Relaxed structures from a DFT study of CH3CHNC(CH3)NC(CH2)CH3 adsorbed on Ni-terminated δ-Ni2Si(100) (axes b < a < c)

They can include metastable forms and reference structures, such as a clean host or a free molecule. Learned potentials proposed many of the starting structures, and made any amorphous part.

A slab (C7H12N2Ni48Si24), relaxed in rev-vdW-DF2 with the first 32 atoms held:
93
Lattice="10.2355 0 0 -0.551 10.2207 0 0 0 25" pbc="T T F"
Ni 0.311 1.679 6
Ni 7.85 4.234 6
Ni 5.154 6.789 6
Ni 2.457 9.344 6
Ni 4.737 0.949 6.646
Ni 2.041 3.504 6.646
Ni 9.58 6.059 6.646
Ni 6.883 8.614 6.646
Si 9.008 0.055 6.872
Si 6.311 2.61 6.872
Si 3.615 5.165 6.872
Si 0.918 7.72 6.872
Si 2.542 1.332 7.232
Si -0.155 3.887 7.232
Si 7.384 6.443 7.232
Si 4.687 8.998 7.232
Ni 8.507 2.226 7.459
Ni 5.81 4.782 7.459
Ni 3.114 7.337 7.459
Ni 0.417 9.892 7.459
Ni 6.777 0.401 8.104
Ni 4.081 2.956 8.104
Ni 1.384 5.511 8.104
Ni 8.923 8.067 8.104
Ni 0.762 2.154 8.508
Ni 8.3 4.709 8.508
Ni 5.604 7.264 8.508
Ni 2.907 9.819 8.508
Ni 9.268 0.329 9.154
Ni 6.571 2.884 9.154
Ni 3.874 5.439 9.154
Ni 1.178 7.994 9.154
Si 4.994 1.205 9.264
Si 2.291 3.784 9.346
Si 9.837 6.335 9.347
Si 7.14 8.884 9.371
Si 8.749 2.47 9.77
Si 6.03 5.042 9.779
Si 3.346 7.576 9.765
Si 0.651 10.123 9.799
Ni 2.774 1.58 9.887
Ni 0.085 4.147 9.93
Ni 7.619 6.693 9.937
Ni 4.922 9.24 9.937
Ni 9.316 8.522 10.536
Ni 7.23 0.805 10.555
Ni 4.463 3.387 10.571
Ni 1.837 5.989 10.56
Ni 0.369 1.722 11.026
Ni 7.903 4.293 11.029
Ni 5.156 6.884 11.054
Ni 2.51 9.304 11.076
Ni 4.715 0.908 11.467
Ni 2.033 3.439 11.588
Ni 9.568 6.049 11.576
Ni 6.829 8.623 11.634
Si 6.299 2.618 11.903
Si 2.562 1.276 12.196
Ni 8.519 2.213 12.188
Ni 5.789 4.803 12.173
Si 3.539 5.021 12.218
Si 0.867 7.66 12.223
Ni 0.377 9.875 12.215
Si -0.165 3.875 12.262
Si 7.372 6.457 12.271
Si 4.665 8.988 12.347
Si 8.361 10.207 12.325
Ni 3.08 7.211 12.42
Ni 6.689 0.562 12.926
Ni 1.327 5.44 12.905
Ni 8.906 8.035 12.9
Ni 4.166 2.866 12.997
N 4.243 8.9 14.124
C 3.461 7.688 14.335
N 5.587 0.781 14.534
H 5.142 6.33 14.61
H 7.328 2.767 14.685
H 2.494 7.926 14.806
C 5.268 2.112 14.868
C 4.262 9.976 14.917
C 3.953 2.579 15.02
H 3.109 1.897 15.109
C 4.228 6.648 15.137
H 6.197 4.033 15.244
C 6.434 2.962 15.295
H 3.599 5.762 15.304
H 3.82 3.554 15.493
H 2.389 9.974 15.991
H 4.534 7.046 16.124
C 3.473 9.964 16.194
H 6.684 2.702 16.34
H 3.686 9.038 16.746
H 4.273 0.604 16.823

A slab (C7H12N2Ni48Si24), relaxed in rev-vdW-DF2 with the first 32 atoms held:
93
Lattice="10.2355 0 0 -0.551 10.2207 0 0 0 25" pbc="T T F"
Ni 0.311 1.679 6
Ni 7.85 4.234 6
Ni 5.154 6.789 6
Ni 2.457 9.344 6
Ni 4.737 0.949 6.646
Ni 2.041 3.504 6.646
Ni 9.58 6.059 6.646
Ni 6.883 8.614 6.646
Si 9.008 0.055 6.872
Si 6.311 2.61 6.872
Si 3.615 5.165 6.872
Si 0.918 7.72 6.872
Si 2.542 1.332 7.232
Si -0.155 3.887 7.232
Si 7.384 6.443 7.232
Si 4.687 8.998 7.232
Ni 8.507 2.226 7.459
Ni 5.81 4.782 7.459
Ni 3.114 7.337 7.459
Ni 0.417 9.892 7.459
Ni 6.777 0.401 8.104
Ni 4.081 2.956 8.104
Ni 1.384 5.511 8.104
Ni 8.923 8.067 8.104
Ni 0.762 2.154 8.508
Ni 8.3 4.709 8.508
Ni 5.604 7.264 8.508
Ni 2.907 9.819 8.508
Ni 9.268 0.329 9.154
Ni 6.571 2.884 9.154
Ni 3.874 5.439 9.154
Ni 1.178 7.994 9.154
Si 5.001 1.206 9.338
Si 2.298 3.769 9.313
Si 9.831 6.33 9.325
Si 7.125 8.891 9.349
Si 8.743 2.473 9.786
Si 6.042 5.036 9.782
Si 3.344 7.58 9.774
Si 0.656 10.14 9.777
Ni 2.783 1.578 9.918
Ni 0.086 4.139 9.92
Ni 7.616 6.695 9.926
Ni 4.919 9.241 9.967
Ni 7.207 0.85 10.546
Ni 4.53 3.364 10.514
Ni 9.299 8.54 10.515
Ni 1.814 5.962 10.584
Ni 0.365 1.728 11.038
Ni 7.889 4.279 11.033
Ni 5.161 6.855 11.063
Ni 2.524 9.367 11.053
Ni 2.011 3.48 11.543
Ni 4.75 0.911 11.58
Ni 9.551 6.008 11.559
Ni 6.836 8.618 11.594
Si 3.572 5.08 12.024
Si 0.82 7.667 11.989
Si 2.557 1.304 12.249
Ni 8.512 2.22 12.213
Si 6.273 2.562 12.224
Ni 5.796 4.766 12.205
Ni 0.405 9.876 12.191
Si 8.964 0.002 12.253
Si -0.152 3.88 12.269
Si 7.356 6.451 12.26
Ni 3.026 7.268 12.333
Si 4.637 8.97 12.397
Ni 4.058 2.937 12.845
Ni 8.908 8.031 12.848
Ni 6.805 0.423 12.942
Ni 1.361 5.47 13.017
N 4.59 8.935 14.202
N 3.014 7.302 14.254
C 5.575 9.926 14.659
C 1.936 6.547 14.795
H 3.008 4.665 14.865
C 2.035 5.156 14.936
C 3.807 8.119 14.929
H 0.562 8.226 14.852
H 4.657 1.251 15.057
H 6.435 9.424 15.139
C 0.816 7.328 15.441
C 5.557 0.82 15.525
H 1.264 4.631 15.504
H -0.082 6.705 15.547
H 6.297 1.627 15.638
H 1.118 7.666 16.448
C 3.888 8.1 16.426
H 5.287 0.478 16.542
H 4.927 8.266 16.744
H 3.543 7.133 16.814
H 3.272 8.898 16.867

A slab (C7H12N2Ni48Si24), relaxed in rev-vdW-DF2 with the first 32 atoms held:
93
Lattice="10.2355 0 0 -0.551 10.2207 0 0 0 25" pbc="T T F"
Ni 0.311 1.679 6
Ni 7.85 4.234 6
Ni 5.154 6.789 6
Ni 2.457 9.344 6
Ni 4.737 0.949 6.646
Ni 2.041 3.504 6.646
Ni 9.58 6.059 6.646
Ni 6.883 8.614 6.646
Si 9.008 0.055 6.872
Si 6.311 2.61 6.872
Si 3.615 5.165 6.872
Si 0.918 7.72 6.872
Si 2.542 1.332 7.232
Si -0.155 3.887 7.232
Si 7.384 6.443 7.232
Si 4.687 8.998 7.232
Ni 8.507 2.226 7.459
Ni 5.81 4.782 7.459
Ni 3.114 7.337 7.459
Ni 0.417 9.892 7.459
Ni 6.777 0.401 8.104
Ni 4.081 2.956 8.104
Ni 1.384 5.511 8.104
Ni 8.923 8.067 8.104
Ni 0.762 2.154 8.508
Ni 8.3 4.709 8.508
Ni 5.604 7.264 8.508
Ni 2.907 9.819 8.508
Ni 9.268 0.329 9.154
Ni 6.571 2.884 9.154
Ni 3.874 5.439 9.154
Ni 1.178 7.994 9.154
Si 4.993 1.206 9.264
Si 2.292 3.783 9.349
Si 9.837 6.335 9.344
Si 7.138 8.883 9.374
Si 8.75 2.471 9.769
Si 6.029 5.04 9.78
Si 3.347 7.575 9.765
Si 0.649 10.125 9.795
Ni 2.774 1.58 9.891
Ni 0.087 4.147 9.93
Ni 7.618 6.692 9.938
Ni 4.92 9.241 9.94
Ni 7.231 0.805 10.549
Ni 9.316 8.523 10.534
Ni 4.462 3.39 10.577
Ni 1.837 5.983 10.562
Ni 0.369 1.725 11.026
Ni 7.901 4.292 11.028
Ni 5.171 6.878 11.043
Ni 2.507 9.313 11.073
Ni 4.713 0.911 11.468
Ni 2.035 3.441 11.593
Ni 9.564 6.048 11.573
Ni 6.818 8.618 11.639
Si 6.298 2.615 11.905
Si 2.563 1.278 12.204
Ni 8.519 2.212 12.186
Ni 5.788 4.799 12.18
Si 3.543 5.011 12.247
Si 0.87 7.666 12.179
Ni 0.378 9.879 12.215
Si -0.165 3.876 12.262
Si 7.37 6.454 12.277
Si 8.362 10.204 12.315
Ni 3.095 7.217 12.381
Si 4.647 9.003 12.358
Ni 6.692 0.549 12.909
Ni 1.329 5.446 12.899
Ni 8.908 8.034 12.893
Ni 4.167 2.852 13.011
N 4.245 8.869 14.155
C 3.614 7.561 14.301
N 5.64 0.737 14.534
H 4.406 6.814 14.484
H 7.363 2.742 14.671
C 5.313 2.062 14.872
C 3.99 2.503 15.037
C 4.346 9.921 14.97
H 3.168 1.792 15.129
H 2.012 6.396 15.121
H 1.663 8.135 15.104
H 6.219 4.002 15.216
C 6.469 2.934 15.283
C 2.459 7.395 15.276
H 3.835 3.472 15.519
H 6.727 2.691 16.33
H 2.769 7.442 16.334
H 2.685 9.842 16.374
C 3.779 9.924 16.363
H 4.622 0.62 16.886
H 4.184 9.062 16.914
